Relaxed point defects in HgTe2La2O2 (P42/nmc)

Each is one defect in a periodic cell, named by the atoms that it adds and removes. Nearby atoms may have rearranged, and its site needn't be the most stable one. Unless it was free, the lattice is the bulk crystal's, which may come from another functional.

One interstitial H atom (HHg10La20O20Te20, charge +1), loosely relaxed in r2SCAN:
71
Lattice="8.4533 -4.2266 0 4.2266 8.4533 0 0 0 19.7448" pbc="T T T"
Hg 0.005 0.002 -0.001
Hg 4.229 -0.002 0.002
Hg 8.458 -0.002 0.001
Hg 4.23 4.229 -0.001
Hg 8.46 4.232 -0.001
Te 8.441 -2.115 1.893
Te 4.212 2.117 1.887
Te 8.45 2.116 1.884
Te 4.22 6.343 1.891
Te 8.449 6.339 1.894
La 2.099 0.003 3.737
La 6.317 0.01 3.728
La 10.548 0.003 3.716
La 6.338 4.223 3.715
La 10.573 4.22 3.74
O 6.334 -2.11 4.92
O 0.007 -0.001 4.937
O 4.204 0.004 4.903
O 8.433 0.009 4.89
O 2.093 2.122 4.935
O 6.33 2.124 4.928
O 10.559 2.102 4.933
O 4.215 4.23 4.875
O 8.455 4.217 4.886
O 6.332 6.335 4.931
La 8.429 -2.078 6.034
La 4.21 2.135 6.026
La 4.217 6.309 6.033
La 8.448 6.319 6.023
La 8.441 2.113 6.052
H 0.514 0.008 8.046
Te 6.213 0.003 7.973
Te 10.528 0 7.953
Te 6.359 4.228 7.95
Te 10.618 4.23 7.983
Te 2.252 -0.003 8.198
Hg 6.352 -2.087 9.883
Hg 6.362 2.098 9.876
Hg 10.559 2.117 9.885
Hg 2.136 2.384 10.024
Hg 6.354 6.061 10.026
Te 4.265 -2.122 11.801
Te 8.439 -2.116 11.79
Te 4.272 2.124 11.797
Te 8.458 2.114 11.764
Te 4.207 6.345 11.782
La 2.124 0 13.692
La 6.353 0.002 13.703
La 2.123 4.229 13.699
La 6.349 4.226 13.704
La 10.566 4.226 13.703
O 6.349 -2.112 14.817
O 2.121 2.113 14.806
O 6.349 2.115 14.817
O 10.572 2.112 14.812
O 6.349 6.343 14.809
O 0.009 0 14.864
O 4.233 0.002 14.869
O 8.462 0.001 14.872
O 4.234 4.229 14.876
O 8.462 4.226 14.878
La 4.235 -2.109 16.007
La 8.464 -2.115 16.005
La 4.232 2.114 16.005
La 8.461 2.112 16.011
La 4.234 6.342 16.005
Te 2.117 0.002 17.872
Te 6.344 0.001 17.875
Te 2.117 4.226 17.874
Te 6.343 4.229 17.875
Te 10.572 4.226 17.874

One interstitial H atom (HHg10La20O20Te20, charge -1), loosely relaxed in r2SCAN:
71
Lattice="8.4533 -4.2266 0 4.2266 8.4533 0 0 0 19.7448" pbc="T T T"
Hg 8.348 4.358 0.005
Hg 3.842 0.054 0.185
H 2.398 0.026 1.149
Te 8.593 -2.057 1.833
Te 8.601 2.143 1.843
Te 4.349 6.385 1.818
Te 4.488 -2.231 2.045
Te 4.495 2.326 2.035
La 2.296 0.044 3.634
La 6.505 0.05 3.746
La 2.29 4.276 3.743
La 10.73 4.249 3.773
La 6.519 4.286 3.79
O 0.17 0.047 4.881
O 4.383 0.046 4.874
O 8.605 0.037 4.888
O 10.717 2.145 4.95
O 2.261 2.161 4.915
O 6.492 6.403 4.946
O 6.5 -2.069 4.953
O 6.499 2.146 4.973
O 8.616 4.241 4.98
O 4.372 4.303 4.957
La 4.38 -2.057 6.05
La 8.619 -2.08 6.039
La 4.367 2.156 6.04
La 8.608 2.142 6.088
La 4.393 6.404 6.065
Te 2.243 0.041 7.98
Te 6.443 0.033 7.968
Te 2.231 4.254 7.975
Te 6.452 4.265 7.973
Te 10.689 4.266 7.979
Hg 6.27 -2.066 9.84
Hg 6.257 2.148 9.836
Hg 10.501 2.15 9.839
Hg 6.266 6.37 9.84
Hg 2.036 2.157 9.85
Te 8.396 -2.099 11.744
Te 4.171 2.116 11.744
Te 8.387 2.121 11.74
Te 4.171 6.344 11.737
Te 8.394 6.354 11.736
La 2.011 0.004 13.618
La 6.239 0.009 13.638
La 10.457 0.01 13.631
La 6.232 4.214 13.632
La 10.446 4.235 13.609
O 2.001 2.131 14.722
O 10.446 2.121 14.748
O 12.547 4.238 14.724
O 6.238 6.33 14.705
O 6.225 -2.095 14.762
O 4.133 0.012 14.794
O 6.24 2.106 14.797
O 4.121 4.224 14.807
O 8.345 4.218 14.804
O 8.339 0.014 14.854
La 8.344 -2.139 15.927
La 4.101 2.112 15.949
La 8.33 6.348 15.938
La 4.117 6.36 15.918
La 8.354 2.131 15.962
Te 1.884 -0.005 17.593
Te 10.436 0.008 17.842
Te 6.258 4.249 17.832
Te 10.45 4.243 17.795
Te 5.964 0.016 18.066
Hg 8.352 -4.173 19.683
Hg 8.247 0.06 19.707
Hg 4.1 4.197 19.731

One interstitial H atom (HHg10La20O20Te20, atomic moments summing to 0.6 μB), loosely relaxed in r2SCAN:
71
Lattice="8.4533 -4.2266 0 4.2266 8.4533 0 0 0 19.7448" pbc="T T T"
Hg 0.008 0.005 0.004
Hg 4.23 0 0.005
Hg 8.457 0.002 0.006
Hg 4.233 4.231 0.004
Hg 8.462 4.233 0.001
Te 8.441 -2.114 1.89
Te 4.213 2.116 1.883
Te 8.446 2.118 1.882
Te 4.224 6.346 1.887
Te 8.448 6.341 1.888
La 2.101 0.002 3.745
La 6.317 0.01 3.733
La 10.549 0.004 3.722
La 6.339 4.225 3.723
La 10.573 4.22 3.746
O 6.335 -2.11 4.901
O 0.007 0 4.916
O 4.205 0.004 4.885
O 8.433 0.007 4.87
O 2.094 2.122 4.915
O 6.329 2.124 4.903
O 10.562 2.103 4.91
O 4.215 4.231 4.86
O 8.455 4.22 4.871
O 6.334 6.336 4.916
La 8.43 -2.078 6.036
La 4.211 2.136 6.032
La 8.439 2.112 6.049
La 4.217 6.31 6.037
La 8.449 6.321 6.03
Te 6.226 0.007 7.92
Te 10.525 0.006 7.897
Te 6.352 4.221 7.894
Te 10.618 4.225 7.932
H 0.511 0.002 7.995
Te 2.252 -0.002 8.146
Hg 6.353 -2.087 9.869
Hg 6.361 2.099 9.881
Hg 10.556 2.111 9.891
Hg 2.132 2.397 10.017
Hg 6.352 6.046 10.021
Te 4.274 -2.121 11.833
Te 8.432 -2.116 11.825
Te 4.264 2.12 11.842
Te 8.457 2.113 11.818
Te 4.208 6.34 11.833
La 2.122 0 13.694
La 6.354 0.002 13.705
La 2.121 4.227 13.702
La 6.348 4.227 13.705
La 10.566 4.226 13.705
O 6.348 -2.112 14.843
O 2.119 2.111 14.835
O 6.349 2.116 14.842
O 10.571 2.111 14.84
O 6.349 6.345 14.835
O 0.009 0.001 14.88
O 4.232 0.001 14.882
O 8.461 0.001 14.889
O 4.233 4.228 14.893
O 8.461 4.226 14.892
La 4.235 -2.109 16.007
La 8.462 -2.115 16.007
La 4.232 2.114 16.006
La 8.46 2.113 16.014
La 4.235 6.342 16.006
Te 2.118 0.002 17.878
Te 6.343 0 17.881
Te 2.118 4.227 17.884
Te 6.344 4.229 17.881
Te 10.574 4.227 17.879
